Relaxed crystal structures

Mn2VS3 (R-3m), relaxed in r2SCAN+rVV10:
{"group": "R-3m", "cell": {"a": 3.602, "c": 26.506}, "sites": [["Mn", "6c", 0, 0, 0.1104], ["V", "3a", 0, 0, 0], ["S", "3b", 0, 0, 0.5], ["S", "6c", 0, 0, 0.2799]]}

Mn2VS3 (Immm), relaxed in r2SCAN+rVV10:
{"group": "Immm", "cell": {"a": 3.611, "b": 10.845, "c": 5.078}, "sites": [["V", "2a", 0, 0, 0], ["Mn", "4g", 0, 0.3332, 0], ["S", "2c", 0.5, 0.5, 0], ["S", "4h", 0, 0.3357, 0.5]]}

Mn2VS3 (R-3c), relaxed in r2SCAN+rVV10:
{"group": "R-3c", "cell": {"a": 6.22, "c": 17.614}, "sites": [["V", "6b", 0, 0, 0], ["Mn", "12c", 0, 0, 0.334], ["S", "18e", 0.3374, 0, 0.25]]}

Mn2VS3 (Pbcm), relaxed in r2SCAN+rVV10:
{"group": "Pbcm", "cell": {"a": 10.741, "b": 6.139, "c": 5.961}, "sites": [["V", "4c", 0.082, 0.25, 0], ["Mn", "4c", 0.4135, 0.25, 0], ["Mn", "4c", 0.752, 0.25, 0], ["S", "4d", 0.0814, 0.5834, 0.25], ["S", "4d", 0.4159, 0.5826, 0.25], ["S", "4d", 0.7539, 0.5857, 0.25]]}

Mn2VS3 (Cm), relaxed in r2SCAN+rVV10:
{"group": "Cm", "cell": {"a": 6.519, "b": 3.749, "c": 9.615, "beta": 103.72}, "sites": [["Mn", "2a", 0, 0, 0], ["Mn", "2a", 0.2163, 0, 0.6478], ["V", "2a", 0.4503, 0, 0.2726], ["S", "2a", 0.1555, 0, 0.3981], ["S", "2a", 0.7135, 0, 0.1077], ["S", "2a", 0.9206, 0, 0.7514]]}

Mn2VS3 (Pmmn), relaxed in r2SCAN+rVV10:
{"group": "Pmmn", "origin": 2, "cell": {"a": 3.597, "b": 5.949, "c": 55.018}, "sites": [["V", "4e", 0.25, 0, 0.0266], ["V", "4e", 0.25, -0.0001, 0.9202], ["V", "4e", 0.25, -0.0009, 0.1325], ["Mn", "4e", 0.25, 0, 0.8117], ["Mn", "4e", 0.25, 0.0001, 0.245], ["Mn", "4e", 0.25, 0, 0.6983], ["Mn", "4e", 0.25, 0, 0.3584], ["Mn", "4e", 0.25, 0, 0.585], ["Mn", "4e", 0.25, 0, 0.4717], ["S", "2a", 0.25, 0.25, 0.063], ["S", "2a", 0.25, 0.25, 0.9567], ["S", "2a", 0.25, 0.25, 0.1695], ["S", "2a", 0.25, 0.25, 0.8495], ["S", "2a", 0.25, 0.25, 0.2828], ["S", "2a", 0.25, 0.25, 0.7361], ["S", "2a", 0.25, 0.25, 0.3961], ["S", "2a", 0.25, 0.25, 0.6228], ["S", "2a", 0.25, 0.25, 0.5094], ["S", "2b", 0.25, 0.75, 0.9902], ["S", "2b", 0.25, 0.75, 0.8839], ["S", "2b", 0.25, 0.75, 0.0963], ["S", "2b", 0.25, 0.75, 0.7738], ["S", "2b", 0.25, 0.75, 0.2072], ["S", "2b", 0.25, 0.75, 0.6605], ["S", "2b", 0.25, 0.75, 0.3206], ["S", "2b", 0.25, 0.75, 0.5472], ["S", "2b", 0.25, 0.75, 0.4339]]}

Mn2VS3 (Pbcm), relaxed in r2SCAN+rVV10:
{"group": "Pbcm", "cell": {"a": 31.987, "b": 6.175, "c": 5.954}, "sites": [["V", "4c", 0.0242, 0.25, 0], ["V", "4c", 0.9181, 0.25, 0], ["V", "4c", 0.1324, 0.25, 0], ["Mn", "4c", 0.81, 0.25, 0], ["Mn", "4c", 0.2454, 0.25, 0], ["Mn", "4c", 0.6972, 0.25, 0], ["Mn", "4c", 0.3587, 0.25, 0], ["Mn", "4c", 0.5845, 0.25, 0], ["Mn", "4c", 0.4717, 0.25, 0], ["S", "4d", 0.0287, 0.5769, 0.25], ["S", "4d", 0.9215, 0.579, 0.25], ["S", "4d", 0.1353, 0.5798, 0.25], ["S", "4d", 0.8117, 0.587, 0.25], ["S", "4d", 0.2464, 0.583, 0.25], ["S", "4d", 0.6978, 0.5834, 0.25], ["S", "4d", 0.359, 0.5835, 0.25], ["S", "4d", 0.5847, 0.5837, 0.25], ["S", "4d", 0.4718, 0.5837, 0.25]]}

Mn2VS3 (P-6m2), relaxed in r2SCAN+rVV10:
{"group": "P-6m2", "cell": {"a": 3.598, "c": 17.779}, "sites": [["V", "2g", 0, 0, 0.0791], ["Mn", "2h", "1/3", "2/3", 0.2441], ["Mn", "2h", "1/3", "2/3", 0.4147], ["S", "1c", "1/3", "2/3", 0], ["S", "2i", "2/3", "1/3", 0.1608], ["S", "2g", 0, 0, 0.3296], ["S", "1f", "2/3", "1/3", 0.5]]}

Mn2VS3 (Cmcm), relaxed in r2SCAN+rVV10:
{"group": "Cmcm", "cell": {"a": 3.605, "b": 18.414, "c": 5.946}, "sites": [["V", "4a", 0, 0, 0], ["Mn", "8f", 0, 0.3355, 0.001], ["S", "4c", 0, 0.11, 0.25], ["S", "4c", 0, 0.4479, 0.25], ["S", "4c", 0, 0.7789, 0.25]]}
